Relaxed surfaces of EuSi (Cmcm)

Miller indices refer to the conventional cell with roughly a = 4.6 Å, b = 11.1 Å, c = 3.9 Å. A slab's termination, or an adsorbate's site, needn't be the most stable one. Unless it was free, the lattice is the bulk crystal's, which may come from another functional.

A (010) slab with N added as an adsorbate (Eu8NSi8, net moment 57.3 μB), relaxed in r2SCAN with the first 8 atoms held:
17
Lattice="3.9373 4.5772 0 -3.9373 4.5772 0 0 0 24.1412" pbc="T T F"
Eu -2.953 4.577 6.543
Eu 0.984 4.577 6.543
Si -0.984 2.289 7.321
Si -0.984 6.866 7.321
Si 0.984 2.289 8.771
Si 0.984 6.866 8.771
Eu -0.984 4.577 9.642
Eu 2.953 4.577 9.642
Eu 0.984 2.342 11.959
Eu 0.984 6.869 12.026
Si -0.956 4.594 12.872
Si 2.924 4.594 12.872
Si -2.953 4.517 14.223
Si 0.984 4.63 14.363
Eu -0.889 2.219 15.268
Eu -1.08 6.796 15.268
N -2.953 5.452 15.645
